Relaxed structures: Sc2RhGeSi

One point defect at a time was put into Sc2RhGeSi: Sc vacancy (6-fold site); Ge vacancy. The perfect cell has 30 atoms. Its lattice was held, and the atoms relaxed.

A neutral Sc vacancy (6-fold site) in Sc2RhGeSi (C2/m), 30-atom cell, relaxed in r2SCAN:
29
Lattice="5.0616 -6.0701 -0.0076 -5.0616 -6.0701 0.0076 4.5406 0 -8.4796" pbc="T T T"
Si 5.567 -6.07 -7.954
Si 5.611 -10.107 -7.889
Si 5.611 -2.033 -7.889
Rh 6.676 -8.07 -7.42
Rh 1.647 -6.07 -7.417
Rh 6.676 -4.071 -7.42
Sc 3.746 -8.107 -7.024
Sc -1.286 -6.07 -6.999
Sc 3.746 -4.033 -7.024
Ge 3.038 -10.112 -5.26
Ge 3.142 -6.07 -5.273
Ge 3.038 -2.028 -5.26
Sc 0.936 -8.062 -5.152
Sc 6.081 -6.07 -5.184
Sc 0.936 -4.078 -5.152
Sc 3.63 -8.097 -3.294
Sc 3.63 -4.044 -3.294
Ge 1.492 -10.091 -3.206
Ge 1.589 -6.07 -3.228
Ge 1.492 -2.05 -3.206
Sc 0.747 -8.059 -1.497
Sc -4.201 -6.07 -1.466
Sc 0.747 -4.082 -1.497
Rh -2.205 -8.139 -0.997
Rh 2.884 -6.07 -1.042
Rh -2.205 -4.001 -0.997
Si -1.168 -6.07 -0.718
Si -1.074 -10.137 -0.554
Si -1.074 -2.003 -0.554

A neutral Sc vacancy (6-fold site) in Sc2RhGeSi (C2/m), 30-atom cell, relaxed in PBEsol:
29
Lattice="5.031 -6.0322 -0.0006 -5.031 -6.0322 0.0006 4.5016 0 -8.3988" pbc="T T T"
Si 5.51 -6.032 -7.872
Si 5.569 -10.045 -7.797
Si 5.569 -2.019 -7.797
Rh 6.641 -8.016 -7.341
Rh 1.647 -6.032 -7.35
Rh 6.641 -4.048 -7.341
Sc 3.725 -8.061 -6.95
Sc 3.725 -4.003 -6.95
Sc -1.27 -6.032 -6.94
Ge 3.023 -10.059 -5.207
Ge 3.11 -6.032 -5.23
Ge 3.023 -2.006 -5.207
Sc 0.924 -8.023 -5.1
Sc 6.018 -6.032 -5.133
Sc 0.924 -4.041 -5.1
Sc 3.602 -8.04 -3.268
Sc 3.602 -4.024 -3.268
Ge 1.479 -10.035 -3.17
Ge 1.548 -6.032 -3.189
Ge 1.479 -2.03 -3.17
Sc 0.731 -8.017 -1.481
Sc -4.201 -6.032 -1.457
Sc 0.731 -4.047 -1.481
Rh -2.2 -8.091 -1
Rh 2.854 -6.032 -1.033
Rh -2.2 -3.974 -1
Si -1.162 -6.032 -0.746
Si -1.063 -10.076 -0.562
Si -1.063 -1.989 -0.562

A neutral Ge vacancy in Sc2RhGeSi (C2/m), 30-atom cell, relaxed in r2SCAN:
29
Lattice="5.0616 -6.0701 -0.0076 -5.0616 -6.0701 0.0076 4.5406 0 -8.4796" pbc="T T T"
Si 5.604 -10.123 -7.925
Si 5.635 -6.07 -7.878
Si 5.604 -2.018 -7.925
Rh 6.724 -8.114 -7.428
Rh 1.653 -6.07 -7.426
Rh 6.724 -4.027 -7.428
Sc 3.767 -8.057 -6.998
Sc -1.285 -6.07 -7.028
Sc 3.767 -4.083 -6.998
Ge 3.117 -10.133 -5.269
Ge 3.117 -2.008 -5.269
Sc 0.959 -8.137 -5.236
Ge 2.985 -6.07 -5.176
Sc 6.003 -6.07 -5.18
Sc 0.959 -4.003 -5.236
Sc 3.612 -8.086 -3.33
Sc -1.572 -6.07 -3.258
Sc 3.612 -4.054 -3.33
Ge 1.443 -10.062 -3.203
Ge 1.443 -2.079 -3.203
Sc 5.805 -6.07 -1.484
Sc 0.824 -8.011 -1.446
Sc 0.824 -4.129 -1.446
Rh -2.189 -8.078 -1.048
Rh 2.911 -6.07 -0.969
Rh -2.189 -4.062 -1.048
Si -1.073 -10.088 -0.616
Si -1.051 -6.07 -0.59
Si -1.073 -2.053 -0.616

A neutral Ge vacancy in Sc2RhGeSi (C2/m), 30-atom cell, relaxed in PBEsol:
29
Lattice="5.031 -6.0322 -0.0006 -5.031 -6.0322 0.0006 4.5016 0 -8.3988" pbc="T T T"
Si 5.557 -10.059 -7.839
Si 5.585 -6.032 -7.788
Si 5.557 -2.005 -7.839
Rh 6.683 -8.062 -7.354
Rh 6.683 -4.003 -7.354
Rh 1.64 -6.032 -7.348
Sc -1.288 -6.032 -6.97
Sc 3.744 -8.01 -6.924
Sc 3.744 -4.054 -6.924
Ge 3.082 -10.069 -5.223
Sc 0.942 -8.074 -5.173
Sc 0.942 -3.99 -5.173
Ge 3.082 -1.996 -5.223
Ge 2.962 -6.032 -5.126
Sc 5.955 -6.032 -5.112
Sc 3.593 -8.041 -3.303
Sc 3.593 -4.024 -3.303
Ge 1.43 -10.002 -3.17
Sc -1.558 -6.032 -3.241
Ge 1.43 -2.062 -3.17
Sc 5.763 -6.032 -1.466
Sc 0.811 -7.957 -1.446
Sc 0.811 -4.108 -1.446
Rh -2.181 -8.027 -1.048
Rh 2.879 -6.032 -0.977
Rh -2.181 -4.037 -1.048
Si -1.062 -10.026 -0.62
Si -1.047 -6.032 -0.581
Si -1.062 -2.039 -0.62
